Relaxed structures from a DFT study of the etch step (*N)2(*NH)SiF + MeOH(g) → (*N)2SiF(OCH3)···*NH2 (MeOH adding across the Si-N back bond (to *NH)) on β-Si3N4(0001) with 6.0 NH2 and 6.0 NH per nm²

They can include metastable forms and reference structures, such as a clean host or a free molecule. Learned potentials proposed many of the starting structures, and made any amorphous part.

A slab (CFH47N68OSi45), relaxed in r2SCAN+rVV10 with the first 60 atoms held:
163
Lattice="13.1581 0 0 -6.5791 11.3953 0 0 0 25" pbc="T T F"
H 10.907 0.976 6
H 6.859 1.361 6
H 1.971 1.461 6
H 4.328 4.775 6
H 0.28 5.159 6
H 8.55 5.26 6
H -2.251 8.573 6
H 6.859 8.958 6
H 1.971 9.058 6
H 4.546 1.866 6.36
H -0.657 2.727 6.36
H 9.268 3.005 6.359
H -2.033 5.664 6.36
H 5.922 6.525 6.36
H 2.69 6.803 6.359
H 4.546 9.463 6.36
H -0.657 10.323 6.36
H -3.89 10.602 6.359
N 8.772 0 7.197
Si 10.487 0.212 7.197
Si 7.731 1.378 7.197
Si 1.52 2.207 7.197
N -0.203 2.392 7.197
N 4.609 2.426 7.197
N 8.752 2.779 7.197
N 2.193 3.798 7.197
Si 3.908 4.011 7.197
Si 1.152 5.177 7.197
Si 8.099 6.006 7.197
N -1.97 6.225 7.197
N 6.376 6.19 7.197
N 2.173 6.577 7.197
N -4.386 7.597 7.197
Si -2.672 7.809 7.197
Si 7.731 8.975 7.197
Si 1.52 9.804 7.197
N -0.203 9.989 7.197
N 4.609 10.023 7.197
N -4.406 10.375 7.197
N 4.386 0 8.649
N 10.985 1.02 8.649
N 1.97 1.372 8.649
N 6.782 1.406 8.649
Si 5.059 1.591 8.649
Si -1.152 2.42 8.649
Si 9.251 3.586 8.649
N -2.193 3.798 8.649
N 4.406 4.818 8.649
N 0.203 5.205 8.649
N 8.549 5.171 8.649
Si -1.52 5.39 8.649
Si 5.427 6.218 8.649
Si 2.672 7.384 8.649
N 4.386 7.597 8.649
N -2.173 8.617 8.649
N 1.97 8.969 8.649
N 6.782 9.003 8.649
Si 5.059 9.188 8.649
Si -1.152 10.017 8.649
Si -3.908 11.183 8.649
Si 10.502 0.19 10.101
Si 7.751 1.371 10.091
Si 1.507 2.187 10.146
N -0.221 2.405 10.084
N 4.628 2.424 10.093
N 8.761 2.784 10.09
N 2.191 3.782 10.133
Si 3.906 4.003 10.101
Si 1.161 5.171 10.099
Si 8.079 6.014 10.098
N -1.947 6.223 10.094
N 6.355 6.188 10.096
N 2.17 6.585 10.092
N -4.383 7.598 10.127
Si -2.664 7.806 10.104
Si 7.744 8.993 10.102
Si 1.503 9.795 10.105
N -0.219 9.991 10.097
N 4.627 10.007 10.098
N -4.392 10.393 10.103
N 2.209 11.381 10.124
N 6.826 1.373 11.54
Si 5.114 1.611 11.547
Si -1.214 2.437 11.479
Si 9.224 3.613 11.54
N 4.357 4.834 11.544
N 11.006 0.996 11.569
N 1.883 1.357 11.62
N 10.94 3.821 11.617
N 0.223 5.164 11.563
N 8.516 5.179 11.552
Si -1.496 5.4 11.552
Si 5.403 6.202 11.554
Si 2.662 7.383 11.557
N 4.379 7.596 11.649
N -2.174 8.614 11.558
N 1.945 8.958 11.56
N 6.798 8.995 11.553
Si 5.085 9.17 11.551
Si -1.173 10.027 11.558
Si -3.918 11.213 11.579
N 4.389 0.032 11.652
N -0.218 2.509 12.919
N 4.812 2.59 12.909
N 8.752 2.722 12.922
N 6.407 6.204 12.939
N -2.014 6.261 12.931
N 2.177 6.483 12.935
N -0.162 10.013 12.941
N 4.585 10.037 12.935
N -4.426 10.311 12.937
Si 10.474 0.19 13.027
Si 7.733 1.353 13.01
Si 3.91 4.025 13.02
Si 1.187 5.096 13.017
Si 8.101 6.005 13.017
Si -2.688 7.837 13.022
Si 7.721 8.952 13.023
Si 1.53 9.792 13.02
N 2.205 3.705 13.231
N 8.768 7.585 13.184
N 2.195 11.383 13.17
Si 1.618 2.041 13.269
H -0.374 3.412 13.4
H -0.715 1.911 13.583
H -2.429 5.627 13.612
H 2.932 6.458 13.621
H 6.062 6.874 13.626
H 4.191 9.402 13.628
H -0.525 10.653 13.644
H 4.587 1.964 13.672
H 9.448 2.81 13.654
H -3.773 10.41 13.707
F 2.958 1.276 13.917
N 4.296 4.944 14.437
N 0.132 5.009 14.382
N 8.658 5.162 14.428
N -2.24 8.707 14.444
N 6.722 8.862 14.436
N 2.099 8.961 14.42
N 10.986 0.994 14.468
N 6.795 1.297 14.463
H -0.53 5.752 14.544
H 8.251 4.254 14.602
H 5.268 5.145 14.62
H 1.789 8.013 14.574
H -1.257 8.874 14.601
H 6.095 9.636 14.601
O 0.808 1.517 14.718
H 6.262 2.108 14.737
H 11.894 0.822 14.884
H 10.295 1.183 15.177
H 0.518 4.624 15.231
H 7.264 0.88 15.254
H 3.809 4.648 15.271
H 8.629 5.729 15.265
H -2.703 8.402 15.288
H 7.239 8.638 15.276
H 2.112 9.497 15.275
H -4.759 11.341 15.636
C 1.42 0.942 15.851
H 2.237 1.558 16.239
H 0.656 0.851 16.631
